Relaxed surfaces of TeW2Mg3O12 (P2/c)

Miller indices refer to the conventional cell with roughly a = 4.7 Å, b = 5.7 Å, c = 14.8 Å, beta = 90.7°. A slab's termination, or an adsorbate's site, needn't be the most stable one. Unless it was free, the lattice is the bulk crystal's, which may come from another functional.

A (010) slab (12 Mg, 48 O, 4 Te and 8 W atoms), relaxed in r2SCAN:
72
Lattice="4.6858 0 0 0.3477 14.8852 0 0 0 24.7464" pbc="T T F"
O 1.146 0.37 7.406
O 3.602 2.147 7.357
O 1.257 5.296 7.357
O 3.713 7.072 7.406
O 1.367 10.277 7.39
O 3.841 12.05 7.39
Mg 2.43 3.721 7.925
Mg 2.52 8.754 7.876
Mg 2.687 13.574 7.876
W 4.663 1.215 8.434
W 0.197 6.227 8.434
Te 0.261 11.164 8.56
O 1.255 7.676 8.922
O 3.952 14.651 8.922
O 1.075 2.77 8.964
O 3.785 4.673 8.964
O 3.888 9.596 8.964
O 1.32 12.732 8.964
O 1.014 0.271 10.138
O 3.702 2.168 10.131
O 1.158 5.275 10.131
O 3.846 7.172 10.138
O 1.24 10.238 10.139
O 3.967 12.09 10.139
Te 0.087 3.721 10.489
W 4.851 8.673 10.601
W 0.357 13.655 10.601
Mg 2.342 1.259 11.372
Mg 2.518 6.184 11.372
Mg 2.604 11.164 11.515
O 1.258 2.933 11.69
O 3.601 4.509 11.69
O 1.405 7.932 11.655
O 3.692 9.414 11.722
O 1.515 12.913 11.722
O 3.803 14.396 11.655
O 3.519 1.972 13.025
O 1.341 5.471 13.025
O 1.231 0.489 13.092
O 3.629 6.953 13.092
O 1.432 10.376 13.056
O 3.775 11.952 13.056
Mg 2.43 3.721 13.231
Mg 2.516 8.702 13.374
Mg 2.692 13.626 13.374
W 4.677 1.231 14.145
W 0.183 6.212 14.145
Te 0.261 11.164 14.257
O 1.066 2.795 14.607
O 3.793 4.648 14.607
O 1.188 7.713 14.608
O 3.876 9.61 14.616
O 1.331 12.717 14.616
O 4.02 14.615 14.608
O 1.081 0.234 15.824
O 3.714 2.153 15.782
O 1.146 5.29 15.782
O 3.778 7.209 15.824
O 1.248 10.212 15.782
O 3.959 12.116 15.782
Te 0.087 3.721 16.186
W 4.836 8.658 16.312
W 0.371 13.67 16.312
Mg 2.604 11.164 16.822
Mg 2.347 1.312 16.87
Mg 2.513 6.131 16.87
O 1.32 7.813 17.34
O 3.887 14.515 17.34
O 1.193 2.835 17.357
O 3.667 4.608 17.357
O 3.776 9.589 17.389
O 1.431 12.739 17.389

A (11-3) slab (24 Mg, 96 O, 8 Te and 16 W atoms), relaxed in r2SCAN:
144
Lattice="7.349 0 0 -1.3925 18.2513 0 0 0 27.5021" pbc="T T F"
O 4.91 8.219 7.598
O 7.151 1.969 7.904
O 4.601 5.748 8.217
O -1.134 17.704 8.246
O 1.737 11.67 8.305
O 0.632 14.076 8.352
O 3.65 3.162 8.643
O 5.117 15.259 8.569
O 0.775 9.15 8.659
O 2.439 0.614 9.045
Mg 4.277 1.387 9.124
O 1.998 5.451 9.14
O -0.371 6.678 9.114
W 5.316 7.424 9.061
O 6.413 11.469 9.116
O 3.923 12.794 9.14
Mg 6.06 13.567 9.078
O 3.527 17.639 9.07
W 0.752 1.378 9.218
Te 2.142 13.43 9.201
Mg 1.456 7.359 9.261
W 5.155 16.823 9.359
Te 3.708 4.757 9.54
W 0.673 10.695 9.493
Mg 1.543 16.899 9.561
Mg 4.489 10.83 9.689
Mg 0.139 4.776 9.76
O 2.528 15.115 9.915
O 0.972 2.945 10.102
O 5.317 8.969 10.081
O -0.291 16.318 10.249
O 5.558 4.171 10.325
O 2.659 10.114 10.318
O 7.07 0.5 10.466
O 4.145 6.568 10.453
O 1.34 12.485 10.612
O 4.541 1.655 11.112
O 6.081 13.845 11.129
O 1.632 7.764 11.18
O 3.304 4.08 11.319
O 0.361 10.141 11.272
O 4.824 16.209 11.275
O 2.081 17.432 11.489
O 5.027 11.37 11.584
O 0.579 5.243 11.66
Mg 2.913 15.591 11.946
Mg 5.917 9.468 12.034
Te -0.742 15.628 11.98
Mg 1.484 3.473 12.068
W 5.166 3.513 12.115
W 2.282 9.56 12.061
O 1.948 1.432 12.191
O 6.388 7.508 12.189
O 3.437 13.601 12.175
O 6.761 2.739 12.335
O 0.954 14.906 12.304
W 3.573 0.717 12.395
O 3.875 8.851 12.387
Mg 7.278 0.699 12.482
W 5.038 12.909 12.516
Te 0.719 6.837 12.6
Mg 4.433 6.864 12.559
Mg 1.409 12.954 12.562
O -0.551 17.206 12.936
O 5.277 5.035 13.025
O 2.32 11.096 12.977
O 5.443 0.15 13.177
O 2.513 6.227 13.294
O -0.366 12.237 13.272
O 4.151 2.549 13.377
O 1.241 8.587 13.449
O 5.718 14.649 13.415
O 1.584 3.717 14.125
O 5.973 9.869 14.088
O 3.101 15.931 14.053
O 3.222 0.039 14.208
O 4.708 12.281 14.23
O 0.292 6.116 14.325
O 0.458 1.232 14.477
O 2.022 13.421 14.525
O 4.893 7.312 14.566
Mg 2.933 11.564 14.94
Mg -0.091 17.653 14.944
Te 3.623 17.681 14.903
Mg 5.805 5.568 15.02
W -0.696 11.609 14.986
W 2.162 5.55 15.107
O 0.467 15.667 15.115
O 6.322 3.527 15.167
O 3.389 9.611 15.199
O 3.787 4.834 15.311
O 0.905 10.917 15.327
O 5.303 17.01 15.313
W 0.569 2.754 15.387
Mg 4.25 2.793 15.434
W 2.06 14.957 15.441
Te 5.084 8.89 15.522
Mg 5.775 15.05 15.468
Mg 1.429 8.926 15.556
O 5.156 1.024 15.842
O -0.685 13.148 15.918
O 2.261 7.086 16.013
O 2.43 2.187 16.183
O -0.482 8.308 16.227
O 3.981 14.376 16.23
O 2.711 16.754 16.322
O 1.193 4.611 16.39
O 5.61 10.673 16.373
O 3.003 12.033 16.89
O 6.014 5.767 17.036
O 0.197 17.95 17.049
O 0.177 2.095 17.177
O 1.683 14.404 17.184
O 4.634 8.2 17.253
O 4.762 3.322 17.4
O -0.975 15.549 17.421
O 1.814 9.403 17.587
Mg 5.596 1.491 17.742
Mg -0.147 13.687 17.813
Mg 2.799 7.618 17.941
Te 2.026 1.509 17.962
W 3.669 13.823 18.01
W 6.536 7.695 18.143
Mg 2.886 17.159 18.241
W 4.983 4.889 18.284
Te 2.2 11.088 18.301
O 3.737 0.816 18.362
Mg 1.458 4.879 18.379
O 0.815 6.879 18.433
Mg 5.631 10.951 18.424
O 0.419 11.724 18.362
O 5.278 13.049 18.386
W -0.973 17.093 18.442
O 4.714 17.839 18.388
O 3.295 5.653 18.458
O 3.568 15.368 18.843
O 2.085 3.104 18.859
O 6.574 9.258 18.933
O 3.71 10.441 19.15
O 2.605 12.848 19.198
O 1.134 0.519 19.285
O 5.477 6.814 19.256
O 5.933 4.297 19.598
O -0.567 16.299 19.904
